Relaxed point defects in SrEr2O4 (Pnma)

Each is one defect in a periodic cell, named by the atoms that it adds and removes. Nearby atoms may have rearranged, and its site needn't be the most stable one. Unless it was free, the lattice is the bulk crystal's, which may come from another functional.

One Sr vacancy (Er24O48Sr11), loosely relaxed in r2SCAN:
83
Lattice="9.9995 0 0 0 10.0993 0 0 0 11.8043" pbc="T T T"
O 1.907 2.573 0.094
O 1.263 5.894 0.209
O 1.183 9.192 0.157
O 3.34 2.464 0.649
O 4.332 9.152 0.849
O 4.277 5.915 0.908
Er 9.291 5.908 1.275
Er 5.784 7.565 1.272
Er 9.256 9.29 1.281
Er 5.606 0.708 1.399
Er 9.069 2.516 1.373
Er 5.792 4.33 1.352
Sr 2.477 7.879 1.796
Sr 2.422 4.319 1.916
O 7.076 9.3 1.916
O 7.006 2.537 1.957
O 7.14 5.853 2.001
O 9.863 4.188 2.536
O 9.825 7.598 2.549
O 9.598 0.86 2.636
O 4.747 4.178 3.266
O 4.965 0.851 3.438
O 4.892 7.588 3.352
O 2.094 5.899 3.951
O 2.105 9.19 4.032
O 2.083 2.596 4.115
Sr 7.457 7.589 4.131
Sr 7.48 0.84 4.162
Sr 7.47 4.205 4.188
Er 0.805 0.839 4.472
Er 4.21 2.514 4.612
Er 0.721 4.206 4.641
Er 4.22 5.908 4.611
Er 0.729 7.57 4.603
Er 4.233 9.264 4.626
O 9.211 2.562 5.026
O 9.201 5.89 5.01
O 9.224 9.234 4.998
O 6.242 2.549 5.674
O 6.252 5.886 5.661
O 6.263 9.24 5.698
O 3.805 4.236 6.138
O 3.803 0.828 6.15
O 3.814 7.561 6.158
O 0.738 0.84 6.75
O 0.74 4.22 6.843
O 0.735 7.562 6.825
Er 5.804 0.839 7.19
Er 9.26 2.511 7.248
Er 5.789 4.21 7.199
Er 9.233 5.894 7.232
Er 5.803 7.574 7.222
Er 9.25 9.269 7.197
Sr 2.513 2.516 7.556
Sr 2.545 5.896 7.642
Sr 2.516 9.26 7.62
O 7.911 0.846 7.96
O 7.905 4.198 7.966
O 7.915 7.577 7.98
O 5.18 2.522 8.428
O 5.236 5.882 8.502
O 5.267 9.267 8.501
O 0.165 5.872 9.247
O 0.201 9.285 9.234
O 0.222 2.502 9.3
O 2.925 0.79 9.62
O 2.91 4.261 9.634
O 2.909 7.578 9.745
Sr 7.526 5.875 10.028
Sr 7.545 9.265 10.034
Sr 7.541 2.516 10.08
Er 4.177 2.519 10.344
Er 0.836 4.251 10.445
Er 0.893 0.776 10.521
Er 4.227 5.899 10.484
Er 0.788 7.576 10.494
Er 4.253 9.256 10.458
O 5.773 7.547 10.864
O 5.67 0.939 10.985
O 5.674 4.128 10.98
O 8.894 0.928 11.583
O 8.855 4.151 11.58
O 8.75 7.556 11.556

One Sr vacancy (Er24O48Sr11, charge +2), loosely relaxed in r2SCAN:
83
Lattice="9.9995 0 0 0 10.0993 0 0 0 11.8043" pbc="T T T"
O 2.336 2.515 0.075
O 2.313 9.287 0.084
O 1.266 5.9 0.218
O 3.699 2.485 0.773
O 3.694 9.32 0.761
O 4.218 5.897 0.893
Er 5.708 4.303 1.311
Er 9.293 5.898 1.267
Er 5.714 7.484 1.312
Er 5.43 0.847 1.385
Er 8.996 2.505 1.382
Er 8.997 9.293 1.382
O 6.897 2.475 1.841
O 6.898 9.318 1.84
O 7.083 5.893 1.886
Sr 2.416 4.196 1.974
Sr 2.419 7.606 1.972
O 9.819 4.169 2.523
O 9.818 7.626 2.524
O 9.5 0.85 2.67
O 4.752 4.186 3.284
O 4.754 7.612 3.284
O 4.923 0.848 3.443
O 2.062 5.899 3.934
O 2.055 2.607 4.094
O 2.054 9.189 4.093
Sr 7.416 0.85 4.2
Sr 7.42 4.212 4.191
Sr 7.421 7.588 4.19
Er 0.762 0.849 4.486
Er 4.188 2.52 4.637
Er 0.679 4.211 4.645
Er 4.194 5.898 4.637
Er 0.678 7.583 4.644
Er 4.188 9.277 4.639
O 9.177 2.575 5.039
O 9.161 5.898 5.013
O 9.177 9.223 5.039
O 6.244 5.899 5.643
O 6.235 2.559 5.677
O 6.235 9.239 5.677
O 3.812 4.246 6.148
O 3.813 7.552 6.148
O 3.802 0.848 6.15
O 0.716 0.847 6.754
O 0.71 4.234 6.845
O 0.709 7.564 6.846
Er 5.801 0.85 7.197
Er 9.258 2.517 7.239
Er 5.803 4.218 7.214
Er 9.213 5.898 7.232
Er 5.804 7.579 7.214
Er 9.255 9.28 7.239
Sr 2.51 2.532 7.548
Sr 2.509 9.266 7.545
Sr 2.538 5.898 7.612
O 7.92 0.851 7.999
O 7.921 4.202 8.019
O 7.922 7.592 8.017
O 5.255 2.535 8.458
O 5.31 5.899 8.528
O 5.266 9.262 8.461
O 0.306 2.494 9.323
O 0.194 5.898 9.274
O 0.303 9.304 9.323
O 2.969 0.847 9.479
O 2.925 4.277 9.611
O 2.923 7.522 9.613
Sr 7.519 5.898 10.033
Sr 7.541 2.514 10.059
Sr 7.538 9.281 10.057
Er 4.202 2.536 10.331
Er 4.2 9.259 10.325
Er 0.869 4.275 10.438
Er 4.238 5.899 10.442
Er 0.866 7.521 10.439
Er 1.005 0.848 10.459
O 5.707 4.159 10.943
O 5.707 7.638 10.946
O 5.656 0.848 10.982
O 8.897 4.129 11.575
O 8.894 7.666 11.578
O 9.098 0.85 11.654

One Sr vacancy (Er24O48Sr11, charge +1, atomic moments summing to 0.9 μB), loosely relaxed in r2SCAN:
83
Lattice="9.9995 0 0 0 10.0993 0 0 0 11.8043" pbc="T T T"
O 1.218 2.613 0.182
O 1.261 5.881 0.212
O 1.179 9.184 0.18
O 4.449 9.209 0.834
O 4.302 5.863 0.923
Er 5.928 0.735 1.143
O 4.305 2.415 1.228
Er 9.264 2.514 1.332
Er 9.279 5.898 1.305
Er 5.793 7.536 1.29
Er 9.264 9.26 1.319
Er 5.855 4.245 1.372
Sr 2.426 4.143 1.828
Sr 2.513 7.86 1.784
O 7.119 2.495 2.042
O 7.155 5.871 2.06
O 7.114 9.248 2.081
O 4.358 1.627 2.467
O 9.863 4.208 2.575
O 9.848 7.581 2.576
O 9.675 0.84 2.653
O 4.878 4.248 3.345
O 4.845 7.614 3.34
O 2.107 5.892 3.931
O 2.114 9.178 4
Sr 7.627 0.853 4.14
O 2.077 2.634 4.075
Sr 7.462 7.588 4.139
Sr 7.48 4.209 4.162
Er 0.876 0.846 4.48
Er 4.172 2.626 4.616
Er 0.736 4.235 4.635
Er 4.225 5.894 4.568
Er 0.74 7.557 4.602
Er 4.156 9.125 4.729
O 9.248 2.545 5.025
O 9.212 5.901 5.031
O 9.263 9.249 5.011
O 6.208 2.504 5.611
O 6.213 9.27 5.626
O 6.223 5.897 5.692
O 3.8 0.845 5.997
O 3.778 4.216 6.101
O 3.774 7.59 6.147
O 0.772 0.838 6.77
O 0.748 7.557 6.845
O 0.741 4.22 6.859
Er 5.793 0.83 7.141
Er 9.26 2.507 7.231
Er 5.784 4.209 7.181
Er 9.219 5.893 7.247
Er 5.798 7.551 7.239
Er 9.272 9.271 7.212
Sr 2.497 2.516 7.612
Sr 2.531 5.884 7.68
Sr 2.493 9.268 7.719
O 7.888 0.838 7.897
O 7.878 4.18 7.939
O 7.892 7.591 7.95
O 5.083 2.509 8.405
O 5.16 9.266 8.431
O 5.17 5.855 8.476
O 0.186 9.287 9.25
O 0.159 2.477 9.271
O 0.119 5.885 9.256
O 2.901 0.807 9.738
O 2.892 4.179 9.741
O 2.898 7.551 9.766
Sr 7.589 2.512 10.045
Sr 7.583 9.239 10.001
Sr 7.524 5.867 10.058
Er 4.248 2.479 10.354
Er 0.777 4.202 10.497
Er 4.214 5.859 10.52
Er 0.773 7.57 10.517
Er 4.261 9.212 10.462
Er 0.859 0.829 10.628
O 5.766 0.869 10.819
O 5.766 7.517 10.852
O 5.666 4.085 10.974
O 8.729 0.833 11.622
O 8.738 4.206 11.591
O 8.735 7.556 11.588

One Sr vacancy (Er48O96Sr23, charge -2), relaxed in r2SCAN:
167
Lattice="-9.9995 -10.0993 0 9.9995 -10.0993 0 -9.9995 0 11.8043" pbc="T T T"
O 1.153 -17.601 0.176
O 1.231 -14.313 0.227
O -8.849 -11.016 0.176
O 1.235 -10.945 0.234
O 1.235 -7.57 0.234
O 1.23 -4.202 0.227
O -5.741 -14.293 0.908
O 4.258 -14.321 0.908
O -5.679 -11.016 0.867
O 4.239 -10.945 0.908
O 4.24 -7.57 0.908
O -5.677 -7.496 0.867
Er -0.775 -17.691 1.306
Er -4.252 -15.986 1.319
Er -0.766 -14.323 1.298
Er -4.225 -12.624 1.308
Er 5.747 -12.628 1.319
Er -0.797 -10.94 1.295
Er 5.748 -9.257 1.328
Er -0.797 -7.576 1.295
Er -4.224 -5.891 1.308
Er -0.766 -4.193 1.298
Er -0.776 -0.825 1.306
Er -4.445 -9.257 1.38
Sr 2.461 -12.698 1.777
Sr -7.536 -12.342 1.793
Sr 2.458 -9.257 1.777
Sr -7.535 -6.172 1.793
Sr 2.461 -5.817 1.777
O -2.92 -17.662 2.014
O -2.882 -14.325 2.044
O 7.079 -10.953 2.014
O -2.896 -10.934 2.021
O -2.896 -7.581 2.022
O -2.883 -4.19 2.044
O -0.176 -16.005 2.567
O -0.172 -12.625 2.556
O -10.381 -9.259 2.641
O -0.167 -9.258 2.551
O -0.172 -5.892 2.557
O -0.179 -2.512 2.568
O 4.816 -9.257 3.345
O -5.175 -15.983 3.35
O -5.143 -12.609 3.364
O -5.142 -5.906 3.364
O -5.175 -2.532 3.35
O -5.015 -9.257 3.481
O -7.904 -14.323 3.909
O 2.096 -14.292 3.908
O 2.097 -10.939 3.883
O 2.097 -7.577 3.883
O -7.9 -11.01 4.043
O -7.9 -7.505 4.043
Sr -2.539 -15.993 4.128
Sr -2.543 -12.615 4.131
Sr -12.505 -9.258 4.126
Sr -2.544 -9.257 4.105
Sr -2.543 -5.9 4.131
Sr -2.539 -2.523 4.128
Er -9.197 -9.258 4.469
Er -5.787 -17.669 4.605
Er -5.786 -14.293 4.604
Er -9.264 -12.638 4.6
Er 0.742 -12.616 4.587
Er -5.773 -10.931 4.624
Er 4.213 -10.945 4.604
Er 0.742 -9.258 4.581
Er -5.773 -7.584 4.624
Er -9.263 -5.877 4.599
Er 0.742 -5.899 4.588
Er -5.786 -4.222 4.604
O -0.773 -14.28 5.005
O -10.772 -10.97 5.006
O -0.751 -10.938 5.002
O -0.751 -7.577 5.002
O -10.772 -7.545 5.005
O -0.773 -4.235 5.006
O -3.78 -17.674 5.664
O -3.767 -14.31 5.674
O -3.746 -10.956 5.706
O -13.78 -10.941 5.664
O -3.746 -7.559 5.706
O -3.767 -4.205 5.675
O -6.245 -15.993 6.142
O 3.753 -9.257 6.14
O -6.245 -2.521 6.142
O -6.221 -12.638 6.167
O -6.219 -9.257 6.171
O -6.221 -5.876 6.167
O -9.26 -15.993 6.817
O -9.26 -12.638 6.821
O 0.739 -12.622 6.816
O -9.259 -9.258 6.764
O 0.741 -9.258 6.797
O -9.261 -5.878 6.821
Er -4.231 -15.993 7.2
Er -10.768 -14.304 7.229
Er -0.769 -14.31 7.229
Er -4.224 -12.624 7.214
Er -10.753 -10.933 7.203
Er -0.761 -10.935 7.239
Er -14.229 -9.257 7.194
Er -4.218 -9.257 7.211
Er -10.753 -7.582 7.203
Er -0.761 -7.58 7.239
Er -4.224 -5.891 7.215
Er -4.231 -2.521 7.2
Sr -7.48 -10.938 7.648
Sr -7.48 -7.577 7.648
Sr -7.483 -17.681 7.691
Sr -7.473 -14.31 7.676
Sr 2.516 -10.933 7.691
Sr -7.473 -4.205 7.676
O -12.115 -12.617 7.925
O -12.11 -9.257 7.921
O -2.109 -9.257 7.947
O -12.115 -5.898 7.925
O -2.106 -12.626 7.954
O -2.106 -5.889 7.954
O -4.832 -17.677 8.456
O -4.84 -14.314 8.464
O -14.831 -10.937 8.456
O -4.832 -10.941 8.473
O -4.832 -7.574 8.473
O -4.84 -4.201 8.465
O -9.831 -17.699 9.243
O -9.855 -14.29 9.243
O -9.829 -10.937 9.24
O 0.168 -10.915 9.243
O -9.829 -7.577 9.24
O -9.855 -4.225 9.243
O -17.098 -9.257 9.75
O -7.113 -15.989 9.758
O -7.115 -12.625 9.771
O -7.105 -9.257 9.768
O -7.115 -5.889 9.771
O -7.113 -2.525 9.758
Sr -12.48 -14.307 10.036
Sr -12.477 -10.933 10.034
Sr -2.463 -10.936 10.048
Sr -12.478 -7.582 10.034
Sr -2.463 -7.58 10.049
Sr -12.48 -4.209 10.035
Er -9.242 -15.999 10.498
Er -5.77 -14.317 10.494
Er -9.229 -12.625 10.51
Er -15.755 -10.935 10.488
Er -5.766 -10.946 10.484
Er -9.22 -9.257 10.504
Er -15.755 -7.58 10.488
Er -5.766 -7.569 10.484
Er -9.229 -5.89 10.51
Er -5.77 -4.198 10.494
Er -9.242 -2.516 10.498
Er -9.16 -19.357 10.614
O -14.239 -12.643 10.873
O -4.27 -12.623 10.898
O -14.27 -9.257 10.901
O -4.264 -9.257 10.907
O -14.238 -5.871 10.872
O -4.269 -5.892 10.898
O -11.213 -9.258 11.548
O -11.273 -15.972 11.564
O -11.246 -12.621 11.57
O -1.246 -9.258 11.584
O -11.246 -5.895 11.57
O -11.273 -2.544 11.564
